Relaxed structures from a DFT study of Ru on Al's site in GaAl7N8 (Cm)

They can include metastable forms and reference structures, such as a clean host or a free molecule. Learned potentials proposed many of the starting structures, and made any amorphous part.

A periodic cell (Al55Ga8N64Ru, atomic moments summing to 0.8 μB), relaxed in r2SCAN:
128
Lattice="-10.0192 -6.2314 0.0014 10.0192 -6.2314 -0.0014 -0.0004 -6.2314 10.7936" pbc="T T T"
Ga 0.018 -12.45 0.001
N -1.889 -9.349 0.005
N -1.982 -6.224 0.004
Ga -0.021 -6.226 0.003
N 3.106 -6.221 0.005
Al 5.013 -6.225 0.005
N 8.071 -6.229 -0.001
N -1.925 -3.123 0.008
Al -0.01 -3.117 0.004
N 3.05 -3.129 0
Ga 5.003 -3.12 0.002
Al -2.494 -10.902 0.909
N 0.62 -10.868 0.939
Al -7.529 -7.809 0.903
N -4.389 -7.763 0.927
Al -2.498 -7.799 0.91
N 0.606 -7.814 0.926
Al 2.493 -7.763 0.906
Al 7.522 -7.785 0.91
N 5.631 -7.747 0.928
N -4.491 -4.705 0.938
Al -2.546 -4.669 0.913
Al 2.499 -4.678 0.906
N 5.63 -4.704 0.926
N 0.604 -4.64 0.925
N 0.603 -1.593 0.925
Ru 2.71 -10.911 0.978
Al -0.002 -14.019 2.704
N -1.889 -10.901 2.704
Al 0.02 -10.902 2.716
N -6.914 -7.778 2.701
Al -5.009 -7.786 2.702
N -1.897 -7.794 2.703
Al -0.003 -7.792 2.705
N 3.106 -7.792 2.702
Al 5.011 -7.786 2.704
N 8.122 -7.791 2.703
N -1.92 -4.668 2.698
Al -0.012 -4.67 2.699
N 3.107 -4.677 2.698
Al 5.01 -4.674 2.701
Al 5.025 -10.904 2.77
N 3.153 -10.907 2.955
Al -2.487 -12.46 3.599
N 0.584 -12.47 3.613
Al -7.503 -9.348 3.593
N -4.419 -9.347 3.596
Al -2.513 -9.348 3.594
N 0.616 -9.338 3.578
N 5.613 -9.33 3.612
Al 7.508 -9.338 3.599
N -4.373 -6.245 3.575
Al -2.486 -6.238 3.603
N 0.583 -6.228 3.596
Al 2.49 -6.229 3.588
N 5.634 -6.229 3.559
N 0.618 -3.117 3.559
Al 2.476 -12.49 3.653
Al 2.501 -9.318 3.659
N -1.909 -12.463 5.404
Al -0.005 -12.464 5.409
N 3.051 -12.481 5.435
Ga 5 -12.469 5.406
N -6.918 -9.348 5.393
Al -5.008 -9.347 5.396
N -1.964 -9.346 5.398
Ga -0.014 -9.345 5.41
N 3.105 -9.328 5.438
Al 5.008 -9.339 5.41
N 8.06 -9.347 5.397
Ga 10.011 -9.347 5.396
N -1.906 -6.231 5.402
Al -0.002 -6.23 5.4
N 3.046 -6.232 5.387
Ga 5.003 -6.231 5.393
Al -2.504 -14.017 6.308
N 0.607 -13.991 6.324
Al 2.5 -14.032 6.31
Al -7.516 -10.903 6.29
N -4.398 -10.872 6.316
Al -2.506 -10.908 6.305
N 0.614 -10.937 6.322
Al 2.51 -10.901 6.312
N 5.617 -10.872 6.322
Al 7.51 -10.907 6.303
N -4.395 -7.826 6.321
Al -2.505 -7.785 6.307
N 0.606 -7.751 6.324
Al 2.499 -7.784 6.31
N 5.625 -7.815 6.322
N 0.611 -4.705 6.317
N -1.901 -14.017 8.102
Al -0.005 -14.02 8.1
N 3.108 -14.021 8.086
N -6.909 -10.904 8.078
Al -5.01 -10.904 8.091
N -1.893 -10.909 8.097
Al 0.005 -10.907 8.099
N 3.107 -10.902 8.108
Al 5.007 -10.903 8.103
N 8.112 -10.909 8.096
Al 10.009 -10.907 8.093
Al -5.012 -7.792 8.095
N -1.903 -7.786 8.101
Al -0.007 -7.785 8.101
N 3.107 -7.799 8.085
Al 5.006 -7.791 8.095
Al 2.478 -15.581 8.943
N -4.374 -9.35 8.943
N 0.613 -6.228 8.949
Al -2.487 -15.579 8.998
N 0.583 -15.581 8.983
Al -7.518 -12.466 8.952
N -4.405 -12.46 8.979
Al -2.511 -12.461 8.984
N 0.617 -12.465 8.963
Al 2.518 -12.468 8.997
N 5.599 -12.466 8.997
Al 7.506 -12.462 8.993
Al -2.486 -9.35 8.989
N 0.583 -9.345 8.999
Al 2.492 -9.344 8.992
N 5.633 -9.345 8.961
N 3.077 -15.471 10.689
N -6.88 -12.583 10.688
Al 0.028 -15.58 10.792
Ga 5.013 -15.54 10.765
Al -4.995 -12.494 10.767

A periodic cell (Al55Ga8N64Ru, charge +2, atomic moments summing to 0.9 μB), relaxed in r2SCAN:
128
Lattice="-10.0192 -6.2314 0.0014 10.0192 -6.2314 -0.0014 -0.0004 -6.2314 10.7936" pbc="T T T"
N -1.887 -9.354 0.005
N 8.074 -6.221 -0.002
N -1.923 -3.113 0.002
Al -2.508 -10.899 0.909
N 0.67 -10.87 0.923
Ru 2.641 -10.869 0.903
Al -7.544 -7.842 0.936
N -4.391 -7.767 0.928
Al -2.495 -7.799 0.912
N 0.61 -7.814 0.924
Al 7.527 -7.781 0.91
Al 2.481 -7.708 0.941
N 5.623 -7.742 0.927
N -4.438 -4.699 0.923
Al -2.495 -4.669 0.909
Al 2.499 -4.671 0.904
N 5.624 -4.703 0.924
N 0.605 -4.639 0.924
N 0.601 -1.591 0.924
Al -5.012 -10.905 2.704
N -1.881 -10.899 2.693
Al 0.002 -10.897 2.745
N -6.912 -7.792 2.703
Al -5.006 -7.794 2.706
N -1.899 -7.796 2.701
Al -0.007 -7.784 2.708
N 3.112 -7.785 2.702
Al 5.018 -7.778 2.71
N 8.115 -7.79 2.7
Al 10.006 -7.797 2.705
Al -4.928 -4.674 2.734
N -1.916 -4.669 2.701
Al -0.008 -4.671 2.703
N 3.106 -4.679 2.694
N 3.135 -10.928 2.753
Al -2.487 -12.459 3.6
N 0.587 -12.467 3.598
Al 2.465 -12.527 3.635
Al -7.503 -9.362 3.606
N -4.417 -9.348 3.596
Al -2.514 -9.347 3.596
N 0.63 -9.341 3.564
Al 2.501 -9.292 3.642
N 5.606 -9.338 3.601
Al 7.516 -9.34 3.602
N -4.379 -6.241 3.566
Al -2.477 -6.238 3.606
N 0.591 -6.229 3.595
Al 2.494 -6.219 3.603
N 5.638 -6.226 3.558
N 0.621 -3.117 3.558
Ga -5.009 -12.461 5.396
N -1.902 -12.461 5.398
Al -0.003 -12.462 5.408
N 3.058 -12.459 5.399
Ga 5.014 -12.464 5.405
N 3.115 -9.351 5.404
N -6.913 -9.345 5.402
Al -5.004 -9.347 5.398
N -1.956 -9.348 5.393
Ga -0.009 -9.346 5.41
Al 5.024 -9.344 5.407
N 8.063 -9.347 5.398
Ga 10.015 -9.347 5.396
N -1.899 -6.231 5.402
Al 0.005 -6.231 5.399
N 3.055 -6.237 5.396
Al -2.5 -14.016 6.302
N 0.617 -13.988 6.318
Al 2.507 -14.023 6.299
Al -7.511 -10.905 6.288
N -4.395 -10.871 6.318
Al -2.503 -10.908 6.3
N 0.613 -10.937 6.321
Al 2.504 -10.902 6.31
N 5.625 -10.872 6.32
Al 7.519 -10.909 6.302
N -4.393 -7.822 6.319
Al -2.5 -7.785 6.301
N 0.619 -7.756 6.32
Al 2.509 -7.793 6.305
N 5.626 -7.819 6.319
N 0.618 -4.705 6.319
N -1.898 -14.02 8.098
Al -0.005 -14.01 8.088
N 3.114 -14.017 8.098
N -6.907 -10.905 8.096
Al -5.003 -10.907 8.087
N -1.899 -10.908 8.095
Al 0 -10.904 8.097
N 3.111 -10.9 8.099
Al 5.013 -10.902 8.097
N 8.121 -10.909 8.097
Al -5.003 -7.782 8.09
N -1.898 -7.781 8.097
Al -0.003 -7.794 8.09
N 3.117 -7.798 8.104
Al 5.02 -7.795 8.092
Al -0.009 -4.676 8.087
Al 2.469 -15.575 8.9
Al -7.519 -12.47 8.934
N -4.386 -9.347 8.946
Al -2.489 -15.581 8.989
N 0.59 -15.578 8.987
N -4.413 -12.461 8.985
Al -2.505 -12.464 8.978
N 0.617 -12.463 8.959
Al 2.511 -12.454 8.989
N 5.6 -12.463 8.996
Al 7.502 -12.46 8.984
Al 2.486 -9.352 8.987
Al -2.477 -9.345 8.981
N 0.583 -9.344 8.998
N 5.636 -9.346 8.959
N 0.625 -6.23 8.953
Al -0.002 -15.54 10.771
N 3.049 -15.529 10.757
N -6.885 -12.502 10.789
Al -4.926 -12.485 10.78
N -1.977 -12.463 10.792
N 3.105 -12.456 10.791
Ga -0.018 -12.449 10.786
Al 5.012 -12.449 10.789
Al -0.011 -9.354 10.791
Ga 5.005 -9.353 10.787
Ga -4.916 -9.315 10.775
N 3.049 -9.345 10.788
Ga -0.008 -6.259 10.767

A periodic cell (Al27Ga4N32Ru, charge +3, net moment 2 μB), relaxed in HSE06:
64
Lattice="-5.0094 -6.2314 -5.3961 5.0094 -6.2314 5.3961 -5.0098 -6.2314 5.3975" pbc="T T T"
Al -5.021 -7.793 -2.689
Al -2.482 -9.363 -1.803
N -4.39 -9.345 -1.837
Al -2.548 -6.313 -1.755
N -4.421 -6.235 -1.797
N -1.954 -12.457 0.007
N -6.927 -12.443 0.017
N -6.976 -9.369 0.019
N -1.897 -9.351 0.01
Ga -4.897 -9.328 -0.011
N -1.952 -6.227 -0.001
Ga -0.005 -6.215 0.001
N -1.902 -3.118 0.004
Al 0.003 -3.132 0.005
Ru -7.46 -10.905 0.909
N -4.415 -10.93 0.919
Al -2.494 -10.9 0.912
N 0.698 -10.878 0.92
N -4.397 -7.758 0.923
Al -2.492 -7.787 0.913
N 0.608 -7.817 0.924
Al -2.511 -4.67 0.896
N 0.615 -4.645 0.922
N 0.603 -1.587 0.926
N -6.909 -14.021 2.706
Al -5.007 -14.01 2.697
N -1.905 -14.026 2.712
N -6.921 -10.905 2.679
Al -4.906 -10.903 2.716
N -1.895 -10.901 2.698
Al -5.008 -7.793 2.698
N -1.901 -7.791 2.709
Al -0.006 -7.788 2.706
N -1.899 -4.668 2.7
Al 0.007 -4.673 2.694
Al -0.02 -10.904 2.783
Al -2.547 -15.582 3.507
Al -2.521 -6.228 3.507
N -4.422 -15.578 3.594
N -4.393 -12.462 3.563
Al -2.491 -12.468 3.601
N -4.424 -9.345 3.599
Al -2.513 -9.34 3.597
N 0.621 -9.345 3.562
Al 2.487 -9.263 3.646
N -4.392 -6.228 3.56
N 0.588 -6.232 3.597
Al 2.498 -6.212 3.589
Ga -5.048 -6.313 5.348
Al -5.028 -15.51 5.359
N -1.902 -12.468 5.395
Al 0.002 -12.457 5.411
Ga -0.007 -9.352 5.408
N -1.953 -9.341 5.39
Al 0.108 -6.243 5.39
Al -2.536 -13.937 6.349
Al -2.506 -10.907 6.301
N 0.609 -10.933 6.319
Al -2.537 -7.865 6.349
N 0.61 -7.761 6.317
Al 2.509 -7.796 6.311
N -1.899 -14.009 8.103
N -1.904 -10.907 8.094
Al -0.014 -10.905 8.087

A periodic cell (Al27Ga4N32Ru, charge +2, net moment 1 μB), relaxed in HSE06:
64
Lattice="-5.0094 -6.2314 -5.3961 5.0094 -6.2314 5.3961 -5.0098 -6.2314 5.3975" pbc="T T T"
Al -5.016 -7.797 -2.69
N -4.387 -9.352 -1.835
Al -2.479 -9.365 -1.799
Al -2.547 -6.295 -1.763
N -4.428 -6.241 -1.794
N -1.953 -12.463 0.009
N -1.9 -9.36 0.014
N -6.982 -9.321 -0.011
Ga -4.924 -9.327 -0.011
Al -5.006 -6.23 0.014
N -1.953 -6.238 0.005
Ga -0.005 -6.227 0.002
N -1.899 -3.127 0.01
Al 0.006 -3.129 0.008
Ru -7.404 -10.884 0.893
N -4.435 -10.935 0.922
Al -2.504 -10.909 0.914
N 0.67 -10.883 0.924
N -4.395 -7.763 0.927
Al -2.491 -7.796 0.917
N 0.606 -7.822 0.926
Al -2.507 -4.68 0.904
N 0.613 -4.65 0.925
N 0.599 -1.591 0.927
N -6.912 -14.027 2.709
Al -5.009 -14.018 2.702
N -1.901 -14.03 2.708
N -6.897 -10.933 2.725
Al -4.938 -10.91 2.729
N -1.893 -10.906 2.699
Al 0 -10.904 2.745
Al -5.004 -7.798 2.707
N -1.895 -7.8 2.712
Al 0.001 -7.797 2.709
N -1.898 -4.679 2.708
Al 0.008 -4.681 2.7
Al -2.545 -15.583 3.516
Al -2.51 -6.242 3.543
N -4.425 -15.584 3.597
N -4.384 -12.471 3.568
Al -2.485 -12.47 3.601
N -4.414 -9.35 3.604
Al -2.507 -9.35 3.601
N 0.625 -9.351 3.568
Al 2.499 -9.304 3.638
N -4.387 -6.237 3.563
N 0.597 -6.239 3.597
Al 2.503 -6.227 3.597
Al -5.015 -15.548 5.381
N -1.902 -12.466 5.401
N -1.951 -9.352 5.397
Ga -0.003 -9.358 5.409
Ga -5.023 -6.269 5.374
N -1.889 -6.264 5.412
Al 0.078 -6.257 5.39
Al -2.533 -13.948 6.347
Al -2.505 -10.911 6.307
N 0.613 -10.94 6.323
Al -2.536 -7.851 6.339
N 0.618 -7.77 6.322
Al 2.514 -7.8 6.308
N -1.897 -14.024 8.107
N -1.901 -10.916 8.1
Al -0.007 -10.914 8.094

A periodic cell (Al27Ga4N32Ru, charge +1), relaxed in HSE06:
64
Lattice="-5.0094 -6.2314 -5.3961 5.0094 -6.2314 5.3961 -5.0098 -6.2314 5.3975" pbc="T T T"
Al -5.009 -7.797 -2.692
N -4.376 -9.352 -1.841
Al -2.479 -9.359 -1.799
Al -2.537 -6.274 -1.765
N -4.425 -6.24 -1.792
N -1.961 -12.464 0.005
N -1.905 -9.358 0.01
N -6.945 -9.291 -0.03
Ga -4.971 -9.319 -0.017
Al -5.004 -6.231 0.015
N -1.952 -6.238 0.012
Ga -0.004 -6.233 0.003
N -1.9 -3.12 0.017
Al 0.006 -3.124 0.008
Ga -0.008 -0.015 -0.005
Ru -7.373 -10.916 0.912
N -4.455 -10.936 0.922
Al -2.516 -10.907 0.91
N 0.628 -10.88 0.922
N -4.388 -7.758 0.929
Al -2.493 -7.8 0.913
N 0.606 -7.822 0.924
Al -2.503 -4.676 0.91
N 0.611 -4.65 0.924
N 0.603 -1.592 0.925
N -6.91 -14.019 2.706
Al -5.007 -14.018 2.704
N -1.896 -14.026 2.705
Al -4.961 -10.91 2.736
N -1.9 -10.907 2.698
Al 0.004 -10.909 2.719
Al -5.007 -7.797 2.705
N -1.895 -7.804 2.704
Al 0.002 -7.797 2.704
N -1.9 -4.676 2.711
Al 0.006 -4.678 2.703
N -6.888 -10.914 2.784
N -4.426 -15.582 3.596
Al -2.536 -15.576 3.55
N -4.377 -12.473 3.57
Al -2.481 -12.469 3.602
Al -2.505 -9.352 3.599
N 0.618 -9.35 3.568
N -4.409 -9.347 3.606
Al 2.499 -9.315 3.637
N -4.395 -6.237 3.562
Al -2.511 -6.247 3.552
N 0.601 -6.238 3.592
Al 2.504 -6.231 3.593
Al -5.005 -15.572 5.394
N -1.9 -12.463 5.403
N -1.952 -9.36 5.399
Ga -0.004 -9.358 5.407
N -1.882 -6.304 5.367
Al 0.053 -6.263 5.386
Al -2.525 -13.977 6.325
Al -2.506 -10.914 6.308
N 0.615 -10.939 6.323
Al -2.527 -7.838 6.324
N 0.62 -7.772 6.324
Al 2.514 -7.796 6.31
N -1.9 -14.025 8.103
N -1.898 -10.915 8.099
Al -0.003 -10.912 8.098

A periodic cell (Al27Ga4N32Ru, net moment 1 μB), relaxed in HSE06:
64
Lattice="-5.0094 -6.2314 -5.3961 5.0094 -6.2314 5.3961 -5.0098 -6.2314 5.3975" pbc="T T T"
Al -5.01 -7.789 -2.701
N -4.371 -9.347 -1.855
Al -2.478 -9.35 -1.81
N -4.433 -6.238 -1.788
Al -2.537 -6.259 -1.75
N -6.945 -9.252 -0.106
N -1.965 -12.45 -0.007
N -1.909 -9.36 -0.001
Ga -5.01 -9.314 -0.036
N -1.956 -6.255 0.033
Ga -0.011 -6.237 0.001
N -1.903 -3.093 0.037
Al 0.001 -3.107 0.007
N -4.492 -10.931 0.93
Al -2.533 -10.902 0.907
N 0.618 -10.872 0.931
N -4.395 -7.76 0.924
Al -2.502 -7.811 0.912
N 0.608 -7.823 0.919
Al -2.5 -4.671 0.899
N 0.605 -4.644 0.913
N 0.607 -1.578 0.918
Ru -7.324 -10.906 0.97
N -6.913 -14.006 2.7
Al -5.011 -14.008 2.698
N -1.897 -14.01 2.687
N -1.907 -10.9 2.697
Al 0.01 -10.903 2.707
Al -5.011 -7.795 2.701
N -1.897 -7.807 2.689
Al -0.001 -7.792 2.696
N -1.899 -4.67 2.688
Al 0.002 -4.671 2.694
Al -4.994 -10.905 2.765
N -6.874 -10.911 2.939
Al -2.534 -15.573 3.541
N -4.402 -6.231 3.549
N -4.433 -15.576 3.582
N -4.37 -12.473 3.572
Al -2.478 -12.466 3.601
N -4.402 -9.334 3.61
Al -2.504 -9.343 3.599
N 0.61 -9.341 3.572
Al -2.508 -6.237 3.55
N 0.607 -6.23 3.578
Al 2.505 -6.228 3.582
Al 2.499 -9.321 3.651
N -1.877 -6.331 5.296
Ga -5.003 -18.679 5.394
Al -4.992 -15.585 5.395
N -1.902 -12.454 5.405
Al 0.001 -12.461 5.41
N -1.956 -9.357 5.401
Ga -0.011 -9.347 5.406
Al 0.013 -6.256 5.367
Al -2.517 -14.001 6.3
Al -2.511 -10.908 6.301
N 0.615 -10.933 6.315
Al -2.518 -7.799 6.298
N 0.614 -7.758 6.318
Al 2.507 -7.773 6.306
N -1.904 -14.028 8.096
N -1.899 -10.909 8.089
Al -0.003 -10.907 8.09

A periodic cell (Al27Ga4N32Ru, charge -1, net moment 2 μB), relaxed in HSE06:
64
Lattice="-5.0094 -6.2314 -5.3961 5.0094 -6.2314 5.3961 -5.0098 -6.2314 5.3975" pbc="T T T"
Al -5.01 -7.789 -2.703
N -4.37 -9.349 -1.856
Al -2.48 -9.352 -1.806
Al -2.527 -6.252 -1.768
N -4.434 -6.239 -1.788
N -6.932 -9.134 -0.142
N -1.966 -12.449 -0.008
N -1.916 -9.357 -0.003
Ga -5.035 -9.306 -0.033
N -1.962 -6.26 0.036
Ga -0.018 -6.236 -0.003
N -1.906 -3.09 0.035
Al -0.005 -3.107 0.004
Ru -7.342 -10.876 0.934
N -4.492 -10.931 0.925
Al -2.535 -10.901 0.908
N 0.573 -10.863 0.924
N -4.392 -7.755 0.928
Al -2.505 -7.812 0.909
N 0.604 -7.813 0.922
Al -2.496 -4.671 0.898
N 0.598 -4.644 0.916
N 0.607 -1.585 0.918
N -6.908 -14.021 2.707
Al -5.009 -14.01 2.699
N -1.893 -14 2.67
N -1.91 -10.901 2.7
Al 0.014 -10.901 2.696
Al -5.008 -7.795 2.703
N -1.898 -7.819 2.675
Al -0.005 -7.792 2.699
N -1.9 -4.671 2.694
Al -0.002 -4.673 2.7
Al -5.013 -10.91 2.759
N -6.853 -10.922 2.986
Al -2.526 -15.559 3.549
N -4.431 -15.576 3.583
N -4.362 -12.477 3.573
Al -2.472 -12.467 3.607
N -4.399 -9.335 3.609
Al -2.501 -9.345 3.605
N 0.609 -9.34 3.574
Al 2.509 -9.34 3.624
Al -2.495 -6.252 3.573
N -4.395 -6.233 3.552
N 0.609 -6.228 3.579
Al 2.504 -6.229 3.588
N -1.847 -6.449 5.27
Ga -4.995 -18.674 5.401
Al -4.992 -15.582 5.399
Al -0.003 -12.459 5.411
N -1.903 -12.432 5.414
N -1.959 -9.381 5.409
Ga -0.015 -9.345 5.407
Al -0.012 -6.269 5.373
Al -2.515 -13.994 6.304
Al -2.515 -10.91 6.308
N 0.619 -10.932 6.318
Al -2.509 -7.804 6.298
N 0.625 -7.764 6.324
Al 2.511 -7.772 6.299
N -1.898 -14.016 8.104
N -1.896 -10.91 8.095
Al 0.004 -10.908 8.095

A periodic cell (Al27Ga4N32Ru, charge -2, net moment 3 μB), relaxed in HSE06:
64
Lattice="-5.0094 -6.2314 -5.3961 5.0094 -6.2314 5.3961 -5.0098 -6.2314 5.3975" pbc="T T T"
Al -5.005 -7.786 -2.695
N -4.375 -9.35 -1.863
Al -7.506 -9.343 -1.796
Al -2.495 -9.334 -1.819
N -4.423 -6.236 -1.779
Al -2.502 -6.21 -1.816
Al -2.472 -3.125 -1.797
N -6.877 -9.192 -0.098
Ga -4.999 -9.363 0.002
N -1.946 -9.291 -0.04
Al -0.029 -9.321 -0.016
Al -5.009 -6.236 0.018
N -1.962 -6.239 0.019
Ga -0.017 -6.232 -0.009
N -1.9 -3.1 0.03
Ru -7.733 -10.963 0.931
N -4.324 -10.934 0.923
Al -2.363 -10.896 0.91
N 0.123 -10.859 0.921
N -4.392 -7.751 0.933
Al -2.516 -7.789 0.9
N 0.616 -7.813 0.914
Al -2.496 -4.667 0.897
N 0.61 -4.645 0.912
N 0.616 -1.596 0.921
N -6.896 -14.014 2.701
Al -5 -14.012 2.699
N -1.888 -14.006 2.683
Al -4.968 -10.905 2.705
Al -0.023 -10.903 2.729
Al -5.002 -7.791 2.701
N -1.89 -7.813 2.671
Al 0.004 -7.795 2.695
N -1.893 -4.669 2.686
Al 0.004 -4.671 2.694
N -1.937 -10.899 2.779
N -6.789 -10.9 2.931
N -4.376 -6.234 3.548
N -4.413 -15.572 3.588
N -4.363 -12.483 3.574
Al -2.481 -12.473 3.624
N -4.394 -9.321 3.611
Al -2.507 -9.332 3.62
N 0.624 -9.341 3.579
Al -2.465 -6.238 3.596
N 0.615 -6.227 3.562
Al 2.501 -6.236 3.579
N -1.778 -6.422 5.272
N -1.901 -12.445 5.428
N -1.956 -9.363 5.423
Al -5.009 -9.345 5.396
Ga -0.013 -9.334 5.409
N 3.024 -6.27 5.361
Ga -5.014 -6.249 5.383
Al 0.045 -6.229 5.392
Al -2.49 -14.038 6.298
Al -2.503 -10.907 6.309
N 0.617 -10.931 6.321
Al -2.487 -7.755 6.296
N 0.633 -7.769 6.332
Al 2.51 -7.787 6.304
N -1.889 -14.016 8.1
N -1.886 -10.906 8.1
Al 0.015 -10.904 8.104

A periodic cell (Al27Ga4N32Ru, charge -3, net moment 2 μB), relaxed in HSE06:
64
Lattice="-5.0094 -6.2314 -5.3961 5.0094 -6.2314 5.3961 -5.0098 -6.2314 5.3975" pbc="T T T"
Al -5.015 -7.799 -2.7
N -4.375 -9.36 -1.874
Al -2.517 -6.182 -1.884
Al -7.51 -9.369 -1.772
Al -2.498 -9.321 -1.837
N -4.441 -6.254 -1.764
Al -2.476 -3.151 -1.846
N -6.857 -9.239 -0.083
N -1.95 -9.248 -0.074
Al -4.935 -12.441 -0.007
Ga -4.984 -9.392 0.002
Al -5.021 -6.249 0.022
N -1.977 -6.223 -0.019
Ga -0.032 -6.227 -0.029
N -1.91 -3.116 -0.002
Ru -8.07 -10.994 0.882
N -4.253 -10.936 0.912
Al -2.223 -10.891 0.905
N -0.102 -10.819 0.941
N -4.392 -7.762 0.921
Al -2.519 -7.771 0.885
N 0.61 -7.793 0.903
Al -2.508 -4.667 0.879
N 0.607 -4.654 0.896
N 0.597 -1.65 0.919
N -6.898 -14.005 2.682
Al -5.005 -14.004 2.678
N -1.897 -14.022 2.684
Al -4.95 -10.908 2.668
Al -5.008 -7.805 2.68
N -1.893 -7.797 2.667
Al 0.002 -7.79 2.689
N -1.893 -4.668 2.665
Al 0.004 -4.675 2.68
N -6.768 -10.899 2.848
N -1.942 -10.899 2.826
Al -0.017 -10.901 2.759
N -4.384 -6.251 3.496
N 0.631 -6.224 3.548
N -4.422 -15.564 3.561
N -4.364 -12.487 3.563
Al -2.484 -12.482 3.626
N -4.394 -9.324 3.598
Al -2.508 -9.321 3.623
N 0.618 -9.327 3.593
Al -2.471 -6.21 3.623
Al 2.517 -6.245 3.571
N -1.738 -6.376 5.281
N 3.062 -6.296 5.339
Al -5.037 -15.525 5.36
N -1.911 -12.459 5.434
Al -5.022 -9.365 5.376
N -1.966 -9.336 5.431
Ga -0.023 -9.315 5.412
Ga -4.938 -6.258 5.373
Al -2.494 -14.077 6.287
Al -2.507 -10.902 6.298
N 0.604 -10.929 6.308
N 0.651 -7.761 6.324
Al 2.528 -7.794 6.288
Al -2.507 -7.688 6.29
N -1.893 -14.026 8.083
N -1.889 -10.903 8.089
Al 0.01 -10.906 8.093

A periodic cell (Al27Ga4N32Ru, charge -4, net moment 1 μB), relaxed in HSE06:
64
Lattice="-5.0094 -6.2314 -5.3961 5.0094 -6.2314 5.3961 -5.0098 -6.2314 5.3975" pbc="T T T"
Al -5.045 -7.823 -2.692
Al -2.586 -6.162 -2.005
N -4.391 -9.38 -1.866
Al -7.536 -9.384 -1.763
Al -2.512 -9.317 -1.835
Al -2.478 -3.149 -1.841
N -4.501 -6.294 -1.726
N -6.881 -9.199 -0.09
N -1.966 -9.232 -0.078
N -2.009 -6.22 -0.052
Ga -0.068 -6.233 -0.052
Ga -9.857 -12.459 0.021
Al -4.897 -12.445 -0.01
Ga -5.011 -9.398 0.009
Al -0.032 -3.158 -0.03
N -1.928 -3.122 -0.005
Ru -8.005 -11.119 0.931
N -4.239 -10.933 0.909
Al -2.182 -10.882 0.905
N -0.113 -10.764 0.931
N -4.409 -7.772 0.931
Al -2.535 -7.759 0.877
N 0.598 -7.792 0.895
Al -2.526 -4.676 0.866
N 0.59 -4.674 0.89
N 0.541 -1.707 0.931
N -6.893 -14.022 2.689
Al -5.012 -14.005 2.665
N -1.919 -14.032 2.689
Al -4.921 -10.907 2.669
Al 0.025 -10.945 2.725
Al -5.016 -7.815 2.687
N -1.902 -7.781 2.666
Al -0.009 -7.798 2.683
N -1.903 -4.668 2.655
Al -0.006 -4.69 2.676
N -1.935 -10.899 2.832
N -6.72 -10.873 2.875
N -4.437 -15.564 3.549
N -4.408 -6.26 3.48
N 0.644 -6.234 3.539
N -4.356 -12.495 3.557
Al -2.476 -12.483 3.631
N -4.383 -9.326 3.601
Al -2.497 -9.313 3.628
N 0.617 -9.34 3.583
Al 2.531 -6.242 3.581
Al -2.5 -6.177 3.657
Al -5.041 -15.519 5.342
N -1.686 -6.381 5.269
N 3.082 -6.291 5.344
Al -0.035 -12.487 5.439
N -1.985 -9.305 5.441
Ga -0.045 -9.309 5.407
N -1.931 -12.44 5.451
Al -2.509 -14.054 6.289
Al -2.524 -10.877 6.298
N 0.587 -10.926 6.309
N 0.667 -7.768 6.318
Al 2.546 -7.791 6.286
Al -2.574 -7.59 6.328
N -1.902 -14.027 8.084
N -1.902 -10.898 8.09
Al -0.004 -10.91 8.095

A periodic cell (Al27Ga4N32Ru, charge +3, net moment 2 μB), relaxed in DD-RSH-CAM:
64
Lattice="-5.0094 -6.2314 -5.3961 5.0094 -6.2314 5.3961 -5.0098 -6.2314 5.3975" pbc="T T T"
Al -5.021 -7.796 -2.689
Al -2.482 -9.364 -1.803
N -4.389 -9.346 -1.838
Al -2.55 -6.316 -1.756
N -4.422 -6.236 -1.797
N -1.954 -12.457 0.007
N -6.93 -12.435 0.021
N -6.978 -9.377 0.023
N -1.896 -9.351 0.011
Ga -4.892 -9.332 -0.009
N -1.953 -6.227 -0.004
Ga -0.003 -6.214 0
N -1.903 -3.118 0.003
Al 0.003 -3.133 0.005
Ru -7.471 -10.905 0.908
N -4.407 -10.932 0.921
Al -2.489 -10.901 0.913
N 0.697 -10.876 0.921
N -4.396 -7.757 0.924
Al -2.493 -7.786 0.913
N 0.608 -7.817 0.925
Al -2.513 -4.671 0.893
N 0.614 -4.643 0.924
N 0.603 -1.591 0.927
N -6.909 -14.022 2.706
Al -5.007 -14.008 2.696
N -1.904 -14.027 2.712
N -6.923 -10.905 2.669
Al -4.902 -10.904 2.712
N -1.893 -10.9 2.7
Al -5.008 -7.794 2.697
N -1.901 -7.79 2.709
Al -0.006 -7.787 2.707
N -1.9 -4.668 2.697
Al 0.006 -4.672 2.694
Al -0.019 -10.903 2.788
Al -2.549 -15.583 3.504
Al -2.522 -6.227 3.503
N -4.422 -15.577 3.593
N -4.392 -12.46 3.56
Al -2.491 -12.469 3.601
N -4.424 -9.347 3.598
Al -2.513 -9.339 3.598
N 0.622 -9.343 3.561
Al 2.486 -9.26 3.645
N -4.391 -6.229 3.556
N 0.587 -6.231 3.598
Al 2.497 -6.21 3.591
Ga -5.045 -6.316 5.346
Al -5.027 -15.506 5.357
N -1.903 -12.469 5.396
Al 0.002 -12.458 5.413
Ga -0.005 -9.35 5.409
N -1.954 -9.34 5.391
Al 0.113 -6.24 5.393
Al -2.507 -10.906 6.302
N 0.609 -10.934 6.319
N 0.611 -7.758 6.317
Al 2.508 -7.795 6.311
Al -2.538 -13.937 6.352
Al -2.54 -7.868 6.352
N -1.899 -14.007 8.104
N -1.904 -10.908 8.095
Al -0.014 -10.906 8.086
